Relaxed structures from a DFT study of these cases:
- HfCl4 adsorbed on a full inhibitor layer of aniline (bound by aniline → C6H6N* + H*; 1.4 per nm²) on dried amorphous SiO2, with strained, exposed Si and 1.4 free OH per nm²
- the reaction O-H* + HfCl4 → O-HfCl3* + HCl at a full inhibitor layer of aniline (bound by aniline → C6H6N* + H*; 1.4 per nm²) on dried amorphous SiO2, with strained, exposed Si and 1.4 free OH per nm²
- the reaction HfCl4 → HfCl3* + Cl* at a full inhibitor layer of aniline (bound by aniline → C6H6N* + H*; 1.4 per nm²) on dried amorphous SiO2, with strained, exposed Si and 1.4 free OH per nm²
- the reaction [C6H5N]H* + HfCl4 → [C6H5N]HfCl3* + HCl at a full inhibitor layer of aniline (bound by aniline → C6H6N* + H*; 1.4 per nm²) on dried amorphous SiO2, with strained, exposed Si and 1.4 free OH per nm²
- HfCl4 adsorbed on a full inhibitor layer of aniline (bound by aniline → C6H6N* + H*; 1.4 per nm²), less one molecule per cell, on dried amorphous SiO2, with strained, exposed Si and 1.4 free OH per nm²
- the reaction HfCl4 → HfCl3* + Cl* at a full inhibitor layer of aniline (bound by aniline → C6H6N* + H*; 1.4 per nm²), less one molecule per cell, on dried amorphous SiO2, with strained, exposed Si and 1.4 free OH per nm²
- the reaction O-H* + HfCl4 → O-HfCl3* + HCl at a full inhibitor layer of aniline (bound by aniline → C6H6N* + H*; 1.4 per nm²), less one molecule per cell, on dried amorphous SiO2, with strained, exposed Si and 1.4 free OH per nm²
- the reaction [C6H5N]H* + HfCl4 → [C6H5N]HfCl3* + HCl at a full inhibitor layer of aniline (bound by aniline → C6H6N* + H*; 1.4 per nm²), less one molecule per cell, on dried amorphous SiO2, with strained, exposed Si and 1.4 free OH per nm²

They can include metastable forms and reference structures, such as a clean host or a free molecule. Learned potentials proposed many of the starting structures, and made any amorphous part.

A slab (C12Cl4H22HfN2O58Si29), relaxed in r2SCAN+rVV10 with the first 34 atoms held:
128
Lattice="12.0481 0 0 -0.1842 12.0409 0 0 0 27.5" pbc="T T F"
H 6.495 8.504 6
H 1.397 2.37 6.221
H 5.891 4.253 6.189
H 11.44 11.547 6.235
O 0.269 11.591 6.618
O 0.771 2.226 6.933
O 8.161 3.645 7.092
H 10.633 4.226 7.212
Si 6.606 3.958 7.436
Si 6.571 8.685 7.449
Si 0.771 0.764 7.654
O 7.192 10.182 7.743
H 2.94 4.14 7.884
Si 9.444 3.98 8.027
O 5.941 2.668 8.148
O 7.549 7.546 8.092
O 5.076 8.57 8.086
O 2.237 0.405 8.21
O 6.488 5.182 8.481
O 9.145 0.083 8.704
O 11.695 0.874 8.784
O 9.067 5.368 8.81
O 3.884 10.753 8.875
O 9.703 2.679 8.951
Si 7.654 6.183 8.968
Si 7.948 10.878 9
Si 3.326 0.06 9.347
Si 10.2 1.178 9.301
Si 4.285 9.267 9.312
O 8.806 9.659 9.647
O 2.968 8.441 9.835
O 6.863 11.426 10.101
O 5.329 9.28 10.562
O 2.308 11.819 10.685
Si 3.009 4.299 9.324
O 3.035 5.893 9.472
O 4.478 1.16 9.662
Si 5.359 2.519 9.665
O 4.368 3.74 9.99
O 1.785 3.593 10.117
O 7.324 6.415 10.545
Si 2.838 7.025 10.575
O 6.526 2.674 10.793
O 10.361 1.098 10.9
O 1.378 6.788 11.24
Si 9.177 9.492 11.226
O 10.665 10 11.489
Si 1.306 3.313 11.641
O 11.741 3.267 11.564
O 4.104 7.059 11.608
O 9.069 3.221 11.713
O 8.988 7.976 11.74
Si 7.108 11.533 11.709
O 7.988 0.908 11.949
Si 10.453 2.366 11.909
Si 4.946 8.422 11.931
Si 7.639 2.477 11.955
Si 7.663 7.078 11.968
Si 1.982 0.293 12.118
O 8.141 10.368 12.113
O 1.973 1.929 12.192
O 0.295 11.823 12.279
O 6.395 7.973 12.519
O 1.711 4.584 12.592
Si 1.149 6.119 12.707
Si 11.444 10.591 12.777
O 5.879 11.46 12.771
O 4.044 9.303 12.924
O 7.951 6.049 13.192
O 2.688 11.586 13.231
O 11.686 6.085 13.31
O 0.253 9.339 13.324
O 10.649 1.854 13.421
O 7.208 2.811 13.479
O 1.922 7.176 13.676
H 5.691 5.137 13.922
O 10.434 11.252 13.851
Si 3.313 10.298 13.988
H 3.288 4.74 14.221
H 7.022 8.242 14.345
Si 1.127 8.442 14.36
Si 5.809 11.524 14.415
Si 10.251 0.677 14.469
O 8.635 0.731 14.63
H 0.882 2.067 14.58
Si 7.482 1.891 14.815
Si 8.246 6.416 14.753
C 5.274 5.066 14.92
Si 11.392 6.332 14.92
O 2.255 9.469 14.889
O 4.442 10.915 14.944
H 7.885 10.865 14.882
O 6.148 0.975 14.979
O 7.71 7.974 14.98
O 6.984 10.518 15.026
H 3.286 1.946 15.128
C 3.915 4.842 15.094
O 9.8 6.42 15.11
O 0.081 7.719 15.37
C 1.211 1.532 15.464
C 2.563 1.473 15.782
H 11.629 4.263 15.814
O -0.03 5.142 15.812
N 7.502 5.381 15.897
N 10.94 0.997 15.985
H 7.843 3.741 15.982
C 6.094 5.176 16.037
O 7.9 2.757 16.076
C 0.265 0.931 16.298
C 3.368 4.724 16.364
Cl 5.08 8.325 16.415
H 2.306 4.558 16.485
Cl 9.502 9.956 16.583
H 10.355 0.704 16.758
H 7.911 5.574 16.811
C 2.99 0.832 16.937
Hf 7.226 9.216 16.91
H 4.043 0.79 17.182
C 5.56 5.021 17.313
C 0.696 0.283 17.458
C 4.201 4.804 17.473
C 2.047 0.242 17.773
H 11.831 11.843 18.101
H 6.209 5.091 18.179
Cl 6.522 10.998 18.237
Cl 7.893 7.544 18.428
H 3.792 4.698 18.47
H 2.183 11.775 18.675

A slab (C12Cl4H22HfN2O58Si29), relaxed in r2SCAN+rVV10 with the first 34 atoms held:
128
Lattice="12.0481 0 0 -0.1842 12.0409 0 0 0 27.5" pbc="T T F"
H 6.495 8.504 6
H 1.397 2.37 6.221
H 5.891 4.253 6.189
H 11.44 11.547 6.235
O 0.269 11.591 6.618
O 0.771 2.226 6.933
O 8.161 3.645 7.092
H 10.633 4.226 7.212
Si 6.606 3.958 7.436
Si 6.571 8.685 7.449
Si 0.771 0.764 7.654
O 7.192 10.182 7.743
H 2.94 4.14 7.884
Si 9.444 3.98 8.027
O 5.941 2.668 8.148
O 7.549 7.546 8.092
O 5.076 8.57 8.086
O 2.237 0.405 8.21
O 6.488 5.182 8.481
O 9.145 0.083 8.704
O 11.695 0.874 8.784
O 9.067 5.368 8.81
O 3.884 10.753 8.875
O 9.703 2.679 8.951
Si 7.654 6.183 8.968
Si 7.948 10.878 9
Si 3.326 0.06 9.347
Si 10.2 1.178 9.301
Si 4.285 9.267 9.312
O 8.806 9.659 9.647
O 2.968 8.441 9.835
O 6.863 11.426 10.101
O 5.329 9.28 10.562
O 2.308 11.819 10.685
Si 3.008 4.298 9.324
O 3.03 5.893 9.469
O 4.479 1.161 9.661
Si 5.359 2.52 9.665
O 4.368 3.741 9.99
O 1.786 3.589 10.118
O 7.322 6.415 10.545
Si 2.838 7.024 10.574
O 6.526 2.675 10.794
O 10.362 1.098 10.9
O 1.38 6.786 11.242
Si 9.177 9.49 11.226
O 10.666 9.995 11.49
Si 1.305 3.31 11.642
O 11.74 3.268 11.56
O 4.106 7.057 11.604
O 9.07 3.22 11.715
O 8.986 7.973 11.742
Si 7.109 11.533 11.709
O 7.986 0.908 11.948
Si 10.455 2.365 11.911
Si 4.945 8.422 11.93
Si 7.64 2.478 11.956
Si 7.66 7.076 11.97
Si 1.982 0.292 12.12
O 8.142 10.368 12.113
O 1.969 1.927 12.196
O 0.295 11.817 12.277
O 6.393 7.972 12.52
O 1.71 4.581 12.593
Si 1.15 6.117 12.709
Si 11.445 10.587 12.779
O 5.878 11.457 12.768
O 4.037 9.302 12.918
O 7.945 6.045 13.193
O 2.687 11.587 13.236
O 11.687 6.083 13.31
O 0.253 9.334 13.326
O 10.659 1.852 13.421
O 7.206 2.812 13.479
O 1.924 7.173 13.678
H 5.689 5.095 13.926
O 10.435 11.251 13.852
Si 3.312 10.296 13.988
H 3.284 4.708 14.226
H 7.005 8.233 14.347
Si 1.128 8.438 14.362
Si 5.814 11.52 14.413
Si 10.255 0.677 14.47
O 8.637 0.733 14.626
H 0.921 2.187 14.741
Si 7.481 1.888 14.813
Si 8.238 6.412 14.754
C 5.27 5.045 14.924
Si 11.386 6.329 14.92
O 2.257 9.465 14.891
O 4.449 10.905 14.94
H 7.892 10.859 14.875
O 6.149 0.971 14.976
O 7.695 7.967 14.981
O 6.99 10.515 15.023
C 3.91 4.826 15.098
O 9.793 6.424 15.108
H 3.319 1.948 15.294
O 0.082 7.713 15.371
C 1.231 1.534 15.55
O -0.049 5.133 15.812
C 2.578 1.408 15.872
H 11.566 4.276 15.857
N 7.496 5.377 15.9
N 10.941 0.995 15.988
H 7.837 3.735 15.987
C 6.087 5.176 16.04
O 7.899 2.752 16.077
C 0.266 0.853 16.295
C 3.359 4.734 16.369
Cl 5.075 8.335 16.436
H 2.297 4.571 16.491
Cl 9.512 9.929 16.564
H 10.348 0.701 16.755
H 7.904 5.572 16.814
C 2.976 0.622 16.946
Hf 7.231 9.213 16.909
H 4.025 0.531 17.197
C 5.55 5.043 17.318
C 0.67 0.052 17.366
C 4.19 4.833 17.478
C 1.83 11.985 17.688
H 11.786 11.548 17.933
H 6.196 5.131 18.184
Cl 6.551 11.01 18.23
Cl 7.897 7.545 18.432
H 3.779 4.747 18.477
H 2.131 11.359 18.52

A slab (C12H22N2O58Si29), relaxed in r2SCAN+rVV10 with the first 34 atoms held:
123
Lattice="12.0481 0 0 -0.1842 12.0409 0 0 0 27.5" pbc="T T F"
H 6.495 8.504 6
H 1.397 2.37 6.221
H 5.891 4.253 6.189
H 11.44 11.547 6.235
O 0.269 11.591 6.618
O 0.771 2.226 6.933
O 8.161 3.645 7.092
H 10.633 4.226 7.212
Si 6.606 3.958 7.436
Si 6.571 8.685 7.449
Si 0.771 0.764 7.654
O 7.192 10.182 7.743
H 2.94 4.14 7.884
Si 9.444 3.98 8.027
O 5.941 2.668 8.148
O 7.549 7.546 8.092
O 5.076 8.57 8.086
O 2.237 0.405 8.21
O 6.488 5.182 8.481
O 9.145 0.083 8.704
O 11.695 0.874 8.784
O 9.067 5.368 8.81
O 3.884 10.753 8.875
O 9.703 2.679 8.951
Si 7.654 6.183 8.968
Si 7.948 10.878 9
Si 3.326 0.06 9.347
Si 10.2 1.178 9.301
Si 4.285 9.267 9.312
O 8.806 9.659 9.647
O 2.968 8.441 9.835
O 6.863 11.426 10.101
O 5.329 9.28 10.562
O 2.308 11.819 10.685
Si 3.026 4.293 9.321
O 3.065 5.89 9.431
O 4.474 1.159 9.661
Si 5.364 2.511 9.66
O 4.383 3.737 9.996
O 1.807 3.587 10.125
O 7.339 6.408 10.546
Si 2.86 7.01 10.544
O 6.549 2.636 10.766
O 10.367 1.112 10.903
O 1.394 6.744 11.188
Si 9.156 9.495 11.233
O 10.611 10.08 11.545
O 11.765 3.276 11.567
O 4.117 7.033 11.581
O 9.062 3.207 11.741
Si 1.335 3.305 11.651
O 9.007 7.969 11.708
Si 7.08 11.518 11.713
Si 10.467 2.384 11.908
Si 4.966 8.392 11.917
O 7.983 0.882 11.995
Si 7.631 2.454 11.953
Si 7.68 7.074 11.977
Si 1.994 0.281 12.126
O 8.098 10.345 12.117
O 1.989 1.914 12.203
O 0.299 11.835 12.343
O 6.402 7.948 12.504
O 1.776 4.572 12.595
Si 1.181 6.097 12.662
O 5.829 11.446 12.746
Si 11.391 10.643 12.839
O 4.019 9.26 12.891
O 8.011 6.043 13.186
O 11.72 6.027 13.256
O 2.706 11.578 13.251
O 10.681 1.882 13.423
O 7.111 2.814 13.444
O 0.182 9.376 13.374
O 1.901 7.209 13.611
Si 3.329 10.255 13.969
O 10.417 11.323 13.964
Si 1.091 8.437 14.332
H 5.483 4.624 14.435
Si 5.852 11.435 14.404
Si 10.226 0.78 14.512
H 1.047 0.682 14.664
O 8.626 0.903 14.729
Si 8.414 6.51 14.702
Si 7.356 1.945 14.814
H 3.055 4.922 14.832
O 8.405 8.117 14.825
H 7.625 8.692 14.794
H 7.935 10.796 14.844
Si 11.482 6.214 14.879
O 2.241 9.448 14.87
O 4.486 10.787 14.948
O 6.115 0.909 14.96
O 7.037 10.465 14.954
O 9.908 6.056 15.122
H 3.307 1.514 15.19
C 5.128 5.294 15.21
O 0.05 7.674 15.325
C 3.769 5.471 15.433
C 1.206 1.304 15.535
O 0.282 5.147 15.739
C 2.478 1.764 15.842
H 0.076 4.21 15.809
H 7.513 3.907 15.913
N 7.447 5.678 15.877
N 10.883 1.156 16.04
C 6.047 5.951 16.025
O 7.536 2.925 16.06
C 0.118 1.606 16.358
C 3.32 6.311 16.446
H 2.258 6.413 16.627
H 10.192 1.374 16.745
H 7.906 5.799 16.776
C 2.695 2.527 16.984
C 5.602 6.818 17.021
H 3.687 2.889 17.218
C 4.24 6.995 17.229
C 0.341 2.375 17.507
H 6.326 7.343 17.635
C 1.62 2.825 17.812
H 3.9 7.667 18.008
H 11.555 2.616 18.158
H 1.771 3.424 18.702

A slab (C12H22N2O58Si29), relaxed in r2SCAN+rVV10 with the first 34 atoms held:
123
Lattice="12.0481 0 0 -0.1842 12.0409 0 0 0 27.5" pbc="T T F"
H 6.495 8.504 6
H 1.397 2.37 6.221
H 5.891 4.253 6.189
H 11.44 11.547 6.235
O 0.269 11.591 6.618
O 0.771 2.226 6.933
O 8.161 3.645 7.092
H 10.633 4.226 7.212
Si 6.606 3.958 7.436
Si 6.571 8.685 7.449
Si 0.771 0.764 7.654
O 7.192 10.182 7.743
H 2.94 4.14 7.884
Si 9.444 3.98 8.027
O 5.941 2.668 8.148
O 7.549 7.546 8.092
O 5.076 8.57 8.086
O 2.237 0.405 8.21
O 6.488 5.182 8.481
O 9.145 0.083 8.704
O 11.695 0.874 8.784
O 9.067 5.368 8.81
O 3.884 10.753 8.875
O 9.703 2.679 8.951
Si 7.654 6.183 8.968
Si 7.948 10.878 9
Si 3.326 0.06 9.347
Si 10.2 1.178 9.301
Si 4.285 9.267 9.312
O 8.806 9.659 9.647
O 2.968 8.441 9.835
O 6.863 11.426 10.101
O 5.329 9.28 10.562
O 2.308 11.819 10.685
Si 3.033 4.297 9.316
O 3.083 5.893 9.423
O 4.475 1.157 9.659
Si 5.364 2.508 9.661
O 4.382 3.733 9.999
O 1.802 3.6 10.111
O 7.339 6.407 10.546
Si 2.866 7.008 10.539
O 6.542 2.627 10.776
O 10.361 1.109 10.904
O 1.396 6.732 11.169
Si 9.162 9.495 11.232
O 10.62 10.077 11.541
Si 1.332 3.307 11.633
O 11.762 3.269 11.559
O 4.119 7.031 11.58
O 9.053 3.209 11.723
O 9.011 7.968 11.704
Si 7.08 11.514 11.714
Si 10.456 2.389 11.898
Si 4.966 8.392 11.918
O 7.979 0.879 12.016
Si 7.628 2.453 11.961
Si 7.683 7.076 11.977
Si 1.997 0.277 12.131
O 8.104 10.345 12.114
O 1.993 1.917 12.182
O 0.3 11.841 12.355
O 6.403 7.95 12.502
O 1.765 4.567 12.59
Si 1.174 6.098 12.645
O 5.826 11.434 12.74
Si 11.383 10.651 12.842
O 4.017 9.255 12.892
O 8.009 6.047 13.188
O 11.711 6.028 13.234
O 2.713 11.574 13.249
O 10.656 1.905 13.421
O 0.159 9.384 13.404
O 7.13 2.824 13.456
O 1.891 7.215 13.59
O 10.38 11.338 13.935
Si 3.331 10.253 13.971
H 0.816 1.934 14.31
H 5.519 4.751 14.338
Si 1.087 8.434 14.334
Si 5.854 11.431 14.398
Si 10.233 0.795 14.515
H 3.087 4.977 14.742
Si 8.418 6.521 14.701
O 8.646 0.939 14.792
Si 7.352 1.957 14.833
H 3.199 2.278 14.812
O 8.425 8.129 14.808
H 7.65 8.712 14.79
H 7.946 10.816 14.826
O 6.121 0.906 14.947
Si 11.484 6.199 14.861
O 2.243 9.438 14.867
O 7.052 10.476 14.945
O 4.496 10.773 14.949
O 9.91 6.058 15.114
C 5.149 5.342 15.17
C 1.185 1.756 15.311
O 0.062 7.647 15.329
C 3.786 5.475 15.4
C 2.529 1.958 15.602
H 0.145 4.151 15.579
O 0.273 5.097 15.694
H 7.483 3.917 15.931
N 7.455 5.704 15.886
N 10.991 1.118 16.007
C 6.053 5.938 16.047
O 7.46 2.94 16.084
C 0.296 1.329 16.302
C 3.316 6.209 16.482
H 2.252 6.279 16.663
H 10.408 1.022 16.825
H 7.919 5.819 16.783
C 3.011 1.758 16.888
H 4.058 1.916 17.108
C 5.586 6.694 17.119
C 4.221 6.829 17.333
C 0.783 1.138 17.599
H 6.296 7.165 17.79
C 2.124 1.355 17.882
H 3.868 7.416 18.171
H 0.107 0.809 18.381
H 2.481 1.199 18.893

A slab (C12H22N2O58Si29), relaxed in r2SCAN+rVV10 with the first 34 atoms held:
123
Lattice="12.0481 0 0 -0.1842 12.0409 0 0 0 27.5" pbc="T T F"
H 6.495 8.504 6
H 1.397 2.37 6.221
H 5.891 4.253 6.189
H 11.44 11.547 6.235
O 0.269 11.591 6.618
O 0.771 2.226 6.933
O 8.161 3.645 7.092
H 10.633 4.226 7.212
Si 6.606 3.958 7.436
Si 6.571 8.685 7.449
Si 0.771 0.764 7.654
O 7.192 10.182 7.743
H 2.94 4.14 7.884
Si 9.444 3.98 8.027
O 5.941 2.668 8.148
O 7.549 7.546 8.092
O 5.076 8.57 8.086
O 2.237 0.405 8.21
O 6.488 5.182 8.481
O 9.145 0.083 8.704
O 11.695 0.874 8.784
O 9.067 5.368 8.81
O 3.884 10.753 8.875
O 9.703 2.679 8.951
Si 7.654 6.183 8.968
Si 7.948 10.878 9
Si 3.326 0.06 9.347
Si 10.2 1.178 9.301
Si 4.285 9.267 9.312
O 8.806 9.659 9.647
O 2.968 8.441 9.835
O 6.863 11.426 10.101
O 5.329 9.28 10.562
O 2.308 11.819 10.685
Si 3.03 4.295 9.318
O 3.078 5.892 9.424
O 4.474 1.158 9.66
Si 5.363 2.51 9.66
O 4.382 3.734 9.997
O 1.805 3.595 10.119
O 7.34 6.408 10.547
Si 2.864 7.008 10.539
O 6.544 2.631 10.769
O 10.364 1.113 10.904
O 1.394 6.735 11.172
Si 9.158 9.498 11.234
O 10.612 10.086 11.549
Si 1.334 3.307 11.643
O 11.764 3.273 11.563
O 4.117 7.031 11.58
O 9.055 3.211 11.728
O 9.008 7.971 11.706
Si 7.078 11.518 11.713
Si 10.459 2.391 11.901
Si 4.965 8.392 11.918
O 7.979 0.882 12.007
Si 7.628 2.455 11.956
Si 7.681 7.076 11.978
Si 1.995 0.276 12.128
O 8.098 10.346 12.116
O 1.991 1.915 12.192
O 0.297 11.841 12.352
O 6.401 7.949 12.504
O 1.772 4.571 12.592
Si 1.175 6.099 12.648
O 5.823 11.44 12.74
Si 11.382 10.654 12.849
O 4.013 9.259 12.888
O 8.012 6.047 13.188
O 11.714 6.025 13.239
O 2.706 11.578 13.255
O 10.661 1.904 13.423
O 7.116 2.823 13.447
O 0.16 9.385 13.4
O 1.89 7.218 13.591
Si 3.327 10.253 13.97
O 10.395 11.343 13.956
Si 1.084 8.436 14.335
H 0.916 1.422 14.36
H 5.509 4.723 14.37
Si 5.849 11.434 14.398
Si 10.22 0.801 14.517
Si 8.423 6.516 14.703
O 8.626 0.924 14.759
Si 7.343 1.954 14.822
H 3.079 5.009 14.754
O 8.423 8.125 14.817
H 7.645 8.703 14.791
H 7.939 10.813 14.829
O 6.108 0.91 14.946
H 3.177 2.209 14.924
Si 11.489 6.197 14.867
O 2.239 9.442 14.869
O 7.044 10.474 14.945
O 4.49 10.776 14.947
O 9.914 6.053 15.117
C 5.147 5.351 15.176
O 0.058 7.652 15.329
C 1.147 1.708 15.376
C 3.786 5.52 15.393
H 0.184 4.158 15.605
C 2.421 2.16 15.699
O 0.287 5.11 15.706
H 7.49 3.914 15.92
N 7.457 5.695 15.884
N 10.918 1.165 16.029
C 6.058 5.96 16.036
O 7.476 2.935 16.071
C 0.149 1.62 16.352
C 3.326 6.303 16.446
H 2.262 6.398 16.621
H 10.268 1.205 16.801
H 7.92 5.81 16.782
C 2.723 2.545 16.999
C 5.603 6.768 17.076
H 3.713 2.906 17.246
C 4.24 6.937 17.278
C 0.458 2.014 17.658
H 6.321 7.254 17.728
C 1.73 2.47 17.97
H 3.893 7.561 18.093
H 11.742 1.959 18.427
H 1.947 2.774 18.987

A slab (C12Cl4H22HfN2O58Si29), relaxed in r2SCAN+rVV10 with the first 34 atoms held:
128
Lattice="12.0481 0 0 -0.1842 12.0409 0 0 0 27.5" pbc="T T F"
H 6.495 8.504 6
H 1.397 2.37 6.221
H 5.891 4.253 6.189
H 11.44 11.547 6.235
O 0.269 11.591 6.618
O 0.771 2.226 6.933
O 8.161 3.645 7.092
H 10.633 4.226 7.212
Si 6.606 3.958 7.436
Si 6.571 8.685 7.449
Si 0.771 0.764 7.654
O 7.192 10.182 7.743
H 2.94 4.14 7.884
Si 9.444 3.98 8.027
O 5.941 2.668 8.148
O 7.549 7.546 8.092
O 5.076 8.57 8.086
O 2.237 0.405 8.21
O 6.488 5.182 8.481
O 9.145 0.083 8.704
O 11.695 0.874 8.784
O 9.067 5.368 8.81
O 3.884 10.753 8.875
O 9.703 2.679 8.951
Si 7.654 6.183 8.968
Si 7.948 10.878 9
Si 3.326 0.06 9.347
Si 10.2 1.178 9.301
Si 4.285 9.267 9.312
O 8.806 9.659 9.647
O 2.968 8.441 9.835
O 6.863 11.426 10.101
O 5.329 9.28 10.562
O 2.308 11.819 10.685
Si 2.959 4.28 9.346
O 2.835 5.863 9.576
O 4.463 1.176 9.664
Si 5.348 2.535 9.664
O 4.361 3.769 9.974
O 1.781 3.486 10.137
O 7.271 6.458 10.507
Si 2.813 7.053 10.637
O 6.52 2.667 10.796
O 10.385 1.094 10.896
Si 9.195 9.459 11.222
O 1.417 6.971 11.471
O 10.683 9.965 11.545
O 11.723 3.307 11.626
O 4.139 7.032 11.587
Si 1.298 3.314 11.683
O 8.979 7.939 11.713
Si 7.117 11.502 11.705
O 9.061 3.177 11.777
Si 10.462 2.342 11.931
Si 7.626 7.075 11.946
Si 4.977 8.401 11.912
O 7.972 0.885 11.978
Si 7.613 2.453 11.977
O 8.188 10.368 12.105
Si 2.033 0.272 12.15
O 1.893 1.898 12.245
O 1.799 4.637 12.531
O 6.408 7.986 12.523
O 0.435 11.619 12.474
Si 1.179 6.13 12.845
O 3.994 9.275 12.83
O 5.903 11.36 12.759
Si 11.42 10.487 12.888
O 7.834 5.884 13.018
O 2.914 11.721 13.218
O 10.719 1.72 13.387
O 11.701 5.891 13.382
O 7.116 2.782 13.488
O 0.052 9.167 13.528
Si 3.439 10.343 13.905
O 1.757 7.124 14.007
O 10.4 11.189 13.956
H 5.596 4.607 14.15
H 8.003 10.371 14.441
Si 5.988 11.329 14.418
Si 10.237 0.656 14.497
O 9.657 4.706 14.475
Si 8.525 5.892 14.473
O 0.184 3.692 14.602
H 3.174 4.589 14.59
Si 11.241 4.946 14.615
Si 1.134 8.535 14.552
O 8.657 0.868 14.695
O 9.278 7.322 14.676
Si 7.38 1.872 14.835
O 2.283 9.635 14.758
H 1.119 0.212 14.891
O 7.176 10.363 14.932
O 4.606 10.701 14.942
O 6.17 0.808 14.973
C 5.2 5.097 15.031
C 3.836 5.093 15.285
H 0.307 3.117 15.372
H 3.383 0.953 15.533
H 9.101 7.814 15.488
C 1.252 0.878 15.734
N 7.475 5.566 15.8
C 6.066 5.691 15.948
N 10.885 0.972 16.045
H 7.547 3.765 16.022
O 0.437 8.34 15.992
C 2.526 1.286 16.105
O 7.534 2.79 16.133
C 0.13 1.312 16.448
C 3.322 5.69 16.431
Cl 11.421 5.613 16.601
H 2.257 5.665 16.629
H 10.177 1.248 16.714
H 7.937 5.834 16.666
C 5.553 6.311 17.086
C 2.711 2.121 17.201
C 4.185 6.309 17.324
H 3.707 2.443 17.478
C 0.324 2.148 17.556
Hf 11.723 8.359 17.726
H 6.231 6.783 17.791
Cl 9.361 8.28 17.758
C 1.603 2.541 17.927
H 11.51 2.495 18.116
H 3.797 6.785 18.217
Cl 0.101 10.504 18.454
H 1.728 3.195 18.782
Cl 0.774 7.038 19.298

A slab (C12Cl4H22HfN2O58Si29), relaxed in r2SCAN+rVV10 with the first 34 atoms held:
128
Lattice="12.0481 0 0 -0.1842 12.0409 0 0 0 27.5" pbc="T T F"
H 6.495 8.504 6
H 1.397 2.37 6.221
H 5.891 4.253 6.189
H 11.44 11.547 6.235
O 0.269 11.591 6.618
O 0.771 2.226 6.933
O 8.161 3.645 7.092
H 10.633 4.226 7.212
Si 6.606 3.958 7.436
Si 6.571 8.685 7.449
Si 0.771 0.764 7.654
O 7.192 10.182 7.743
H 2.94 4.14 7.884
Si 9.444 3.98 8.027
O 5.941 2.668 8.148
O 7.549 7.546 8.092
O 5.076 8.57 8.086
O 2.237 0.405 8.21
O 6.488 5.182 8.481
O 9.145 0.083 8.704
O 11.695 0.874 8.784
O 9.067 5.368 8.81
O 3.884 10.753 8.875
O 9.703 2.679 8.951
Si 7.654 6.183 8.968
Si 7.948 10.878 9
Si 3.326 0.06 9.347
Si 10.2 1.178 9.301
Si 4.285 9.267 9.312
O 8.806 9.659 9.647
O 2.968 8.441 9.835
O 6.863 11.426 10.101
O 5.329 9.28 10.562
O 2.308 11.819 10.685
Si 2.96 4.281 9.346
O 2.839 5.865 9.574
O 4.465 1.176 9.664
Si 5.349 2.535 9.664
O 4.36 3.768 9.975
O 1.78 3.491 10.138
O 7.271 6.457 10.508
Si 2.815 7.053 10.638
O 6.521 2.668 10.796
O 10.387 1.095 10.896
Si 9.196 9.459 11.221
O 1.419 6.967 11.472
O 10.685 9.966 11.539
O 11.725 3.306 11.629
O 4.142 7.032 11.587
Si 1.3 3.315 11.686
O 8.981 7.939 11.712
Si 7.118 11.502 11.705
O 9.063 3.177 11.779
Si 10.464 2.342 11.933
Si 7.629 7.074 11.947
Si 4.979 8.402 11.912
O 7.973 0.886 11.976
Si 7.615 2.453 11.977
O 8.188 10.367 12.105
Si 2.035 0.273 12.151
O 1.899 1.899 12.244
O 1.801 4.636 12.538
O 6.411 7.987 12.523
O 0.433 11.625 12.472
Si 1.179 6.13 12.847
O 3.997 9.276 12.83
O 5.904 11.363 12.761
Si 11.421 10.489 12.883
O 7.834 5.884 13.02
O 2.914 11.72 13.22
O 10.72 1.716 13.388
O 11.699 5.889 13.38
O 7.114 2.78 13.487
O 0.059 9.169 13.516
Si 3.44 10.342 13.906
O 1.754 7.126 14.01
O 10.398 11.184 13.952
H 5.58 4.55 14.214
H 8.003 10.369 14.44
Si 5.99 11.329 14.42
Si 10.239 0.65 14.497
O 9.657 4.715 14.486
Si 8.523 5.899 14.478
O 0.177 3.691 14.61
Si 11.242 4.951 14.619
Si 1.132 8.539 14.552
O 8.658 0.863 14.695
H 3.157 4.574 14.662
O 9.273 7.333 14.672
Si 7.383 1.87 14.835
O 2.285 9.634 14.76
O 7.176 10.36 14.933
O 4.606 10.702 14.944
H 1.133 0.14 14.953
O 6.171 0.808 14.978
C 5.189 5.091 15.067
C 3.826 5.11 15.326
H 0.301 3.134 15.395
H 9.079 7.834 15.473
H 3.39 0.908 15.589
C 1.256 0.846 15.765
N 7.471 5.575 15.802
C 6.063 5.726 15.949
N 10.885 0.959 16.047
H 7.543 3.768 16.019
O 0.423 8.356 15.987
C 2.526 1.269 16.133
O 7.544 2.793 16.13
C 0.127 1.312 16.447
C 3.322 5.769 16.442
Cl 11.433 5.624 16.601
H 2.259 5.757 16.648
H 10.176 1.246 16.71
H 7.936 5.836 16.669
C 5.56 6.414 17.051
C 2.701 2.15 17.195
C 4.193 6.433 17.295
C 0.311 2.192 17.522
H 3.694 2.485 17.468
H 6.243 6.922 17.725
Hf 11.721 8.37 17.727
Cl 9.361 8.267 17.78
C 1.586 2.601 17.891
H 11.49 2.565 18.056
H 3.811 6.959 18.162
Cl 0.088 10.518 18.456
H 1.702 3.292 18.718
Cl 0.803 7.059 19.284
